Relaxed surfaces of Zn2V2O7 (C2/c)

Miller indices refer to the conventional cell with roughly a = 7.4 Å, b = 8.3 Å, c = 10.1 Å, beta = 111.4°. A slab's termination, or an adsorbate's site, needn't be the most stable one. Unless it was free, the lattice is the bulk crystal's, which may come from another functional.

A (011) slab (56 O, 16 V and 16 Zn atoms), relaxed in r2SCAN+rVV10 with the first 40 atoms held:
88
Lattice="7.3134 0 0 -3.7145 12.478 0 0 0 27.6628" pbc="T T F"
O 5.276 5.181 11.464
Zn 3.22 9.224 11.721
O 3.419 11.186 11.73
Zn 5.893 3.25 11.956
V 1.062 5.519 12.017
V -0.796 11.778 11.995
O 0.871 12.362 11.968
O 4.403 7.749 12.12
O -0.411 1.47 12.192
O 0.411 3.98 12.376
O -0.804 10.179 12.448
Zn 1.42 2.2 12.613
O 2.728 5.566 12.6
V 4.395 6.15 12.573
V 2.537 12.409 12.551
O 0.18 6.742 12.839
Zn 0.379 8.704 12.847
O 2.038 0.269 13.105
O 4.71 3.041 13.469
O 2.211 9.214 13.518
O 5.045 5.989 14.145
O 2.546 12.162 14.194
O 1.619 2.456 14.558
Zn -0.437 6.499 14.816
O -0.238 8.461 14.824
Zn 2.236 0.525 15.05
V 4.718 2.794 15.112
V 2.861 9.053 15.09
O -2.786 9.637 15.063
O 0.746 5.024 15.215
O -0.469 11.223 15.287
O 4.068 1.255 15.47
O 2.853 7.454 15.542
V -1.119 9.684 15.645
O 6.385 2.841 15.695
V 0.738 3.425 15.668
Zn 1.363 11.953 15.707
O 3.837 4.017 15.933
Zn 4.036 5.979 15.941
O 1.98 10.022 16.199
O 6.181 2.25 7.397
O -2.33 8.69 7.39
O 1.684 7.739 8.433
O 3.786 1.416 8.907
V 6.651 1.965 8.875
O 1.1 2.213 8.914
V -2.448 8.266 8.905
O 0.874 10.381 8.892
O 3.14 4.175 9.002
Zn 2.403 6.054 9.018
O 4.291 6.576 9.055
Zn 0.755 12.187 9.24
O 6.423 0.243 9.313
V 0.843 8.784 9.446
V 2.702 2.561 9.508
Zn 4.953 4.829 9.555
O -0.816 8.246 9.598
O 3.951 9.504 9.753
Zn -3.24 11.439 9.842
O 5.897 3.165 9.931
O 1.046 5.732 10.372
O -1.404 11.929 10.403
O 1.436 8.705 11.062
O 2.683 2.497 11.179
O 0.974 0.228 16.484
O -1.494 6.498 16.6
O 1.346 3.274 17.259
O -1.104 9.471 17.291
O 1.359 12.038 17.732
Zn 3.183 3.764 17.821
O 3.305 5.699 17.91
O 0.758 6.957 18.065
Zn 2.302 10.374 18.108
V 0.954 0.165 18.155
V -0.901 6.419 18.217
O 4.547 2.482 18.35
Zn -0.813 3.016 18.423
O 2.965 8.627 18.608
Zn -2.46 9.149 18.644
O 2.557 0.512 18.749
O -3.198 11.028 18.661
V 4.319 0.76 18.788
O -0.13 1.309 18.756
O -0.932 4.822 18.771
V 2.39 6.937 18.758
O -1.742 7.464 19.23
O 4.789 0.475 20.265
O 2.273 6.513 20.273

A (111) slab (42 O, 12 V and 12 Zn atoms), relaxed in r2SCAN+rVV10:
66
Lattice="5.5112 0 0 -1.8059 12.4807 0 0 0 28.4372" pbc="T T F"
O 4.847 1.118 7.442
O 1.733 7.336 8.117
O -0.539 5.901 8.563
V 4.234 0.984 8.891
O 1.438 12.085 8.999
Zn 4.182 4.351 9.094
V 0.478 7.199 9.077
O 3.54 2.595 9.358
O -0.167 8.854 9.367
Zn 0.904 10.452 9.722
O 0.115 0.753 10.045
O 1.138 6.696 10.674
O 3.224 4.768 10.753
Zn 4.025 9.197 10.827
O -0.543 10.88 11.085
Zn 2.66 2.864 11.171
O 2.215 9.989 11.205
V 0.891 0.059 11.412
O 3.747 7.424 11.425
V 2.605 6.202 11.456
O 2.352 0.938 11.664
O 0.879 3.473 11.803
O 5.409 0.157 12.747
O 3.948 2.719 12.755
V 1.691 9.872 12.871
O 0.61 8.62 13.012
V -0.153 3.606 13.094
O 2.133 5.88 13.053
Zn 3.626 0.741 13.211
O -0.625 5.226 13.396
O 1.033 11.317 13.524
Zn 0.435 6.838 13.765
O 3.102 9.494 13.84
O 0.603 2.987 14.597
Zn 3.27 5.642 14.672
O 2.673 1.164 14.913
O 4.33 7.255 15.041
Zn 0.08 11.74 15.227
V 3.859 8.874 15.343
O 3.096 3.86 15.425
O 1.572 6.601 15.384
V 2.014 2.609 15.566
O -0.243 9.762 15.682
O -1.704 12.323 15.69
O 2.826 9.008 16.634
O 1.354 11.543 16.774
O -0.042 5.056 17.013
V 1.101 6.278 16.981
V 2.814 12.422 17.025
O 1.49 2.492 17.232
Zn 1.046 9.617 17.266
O 4.248 1.601 17.352
Zn -0.32 3.284 17.61
O 0.481 7.713 17.684
O 2.568 5.784 17.763
O 3.59 11.727 18.392
Zn 2.802 2.029 18.715
O 3.872 3.627 19.071
O 0.165 9.885 19.079
Zn -0.477 8.13 19.343
O 2.267 0.395 19.438
V 3.228 5.282 19.36
V -0.529 11.496 19.546
O 4.244 6.579 19.874
O 1.972 5.145 20.32
O -1.141 11.363 20.996

A (001) slab (28 O, 8 V and 8 Zn atoms), relaxed in r2SCAN+rVV10:
44
Lattice="5.5112 0 0 -0.6587 5.4716 0 0 0 32.9348" pbc="T T F"
O 1.246 2.833 7.951
Zn 3.063 2.675 8.081
O 4.343 4.003 8.189
O 3.883 1.013 8.446
V 0.25 3.667 9.023
O 1.086 5.123 9.554
V 3.218 0.558 9.92
O -0.101 2.766 10.443
O 2.682 2.011 10.695
O 3.63 5.157 10.863
Zn 3.791 3.406 11.64
Zn 1.013 2.067 11.918
O 1.262 0.355 12.789
O 2.103 3.516 12.81
O 4.896 2.654 13.07
V 1.607 4.878 13.711
O 3.697 0.345 14.155
V 4.471 1.883 14.546
O 0.853 4.358 15.164
O 3.426 2.815 15.44
O 0.36 1.542 15.459
Zn 1.689 2.804 16.284
Zn 0.04 5.36 16.651
O 2.028 1.15 17.476
O 3.815 5.349 17.495
O 0.877 3.806 17.771
V 3.428 0.81 18.389
O 4.202 2.348 18.78
V 0.122 3.287 19.224
O 3.004 0.039 19.865
O 1.126 2.338 20.146
O -0.374 4.648 20.125
Zn 1.375 0.625 21.017
Zn 3.449 4.758 21.294
O 3.611 3.007 22.071
O 5.217 0.682 22.24
O 1.83 5.399 22.492
V 4.681 2.135 23.015
O 0.643 3.041 23.381
V 1.479 4.497 23.912
O 4.016 1.679 24.489
O 2.897 4.161 24.746
Zn 4.836 0.017 24.854
O 0.484 5.332 24.984

A (11-1) slab (42 O, 12 V and 12 Zn atoms), relaxed in r2SCAN+rVV10 with the first 32 atoms held:
66
Lattice="5.5112 0 0 2.3879 9.7439 0 0 0 29.5418" pbc="T T F"
O 2.198 8.421 11.233
O 2.749 1.175 11.519
Zn 5.318 4.857 11.45
O 1.49 3.684 11.638
O 3.678 6.112 11.745
O 4.221 3.632 12.539
O 6.409 6.06 12.645
Zn 2.581 4.887 12.833
O 5.15 8.569 12.765
O 5.701 1.323 13.051
Zn 1.928 0.524 13.322
V 4.662 2.446 13.698
V 5.878 7.313 13.679
O 3.268 1.665 14.304
O 7.288 7.987 14.502
O 2.413 4.554 14.729
O 4.828 6.702 14.813
O 5.464 3.269 15.039
O 3.972 9.591 15.238
V 2.578 8.81 15.844
V 1.362 3.943 15.862
Zn 2.924 0.988 16.22
O 4.663 0.189 16.491
Zn 4.66 6.369 16.709
O 2.091 2.687 16.777
O 6.343 5.196 16.897
O 3.019 7.624 17.003
O 3.562 5.144 17.797
O 5.75 7.572 17.904
O 2.103 0.337 18.023
Zn 1.922 6.399 18.092
O 5.042 2.835 18.309
O 4.728 2.211 7.308
O 1.973 4.646 7.353
O 5.807 6.992 7.515
O 1.121 0.094 7.663
Zn 3.331 3.415 7.688
Zn 4.968 8.628 8.11
V 5.372 1.004 8.338
V 6.667 5.793 8.349
O 4.089 0.003 8.87
O 2.492 6.607 9.211
O 3.08 3.002 9.544
O 5.685 5.088 9.516
O 0.546 1.78 9.775
O 4.663 8.128 10.017
V 1.971 2.415 10.619
V 3.261 7.324 10.599
Zn 6.014 9.264 10.936
Zn 1.227 1.992 18.605
V 3.98 3.932 18.943
V 5.269 8.841 18.923
O 2.578 3.128 19.525
O 6.695 9.476 19.766
O 1.556 6.168 20.026
O 4.161 8.254 19.997
O 4.748 4.649 20.331
O 0.764 1.509 20.672
V 4.991 0.508 21.204
V 6.085 5.463 21.193
Zn 2.272 2.628 21.432
O 3.731 1.418 21.879
Zn 3.909 7.841 21.854
O 1.433 4.264 22.027
O 5.267 6.61 22.189
O 2.512 9.045 22.234
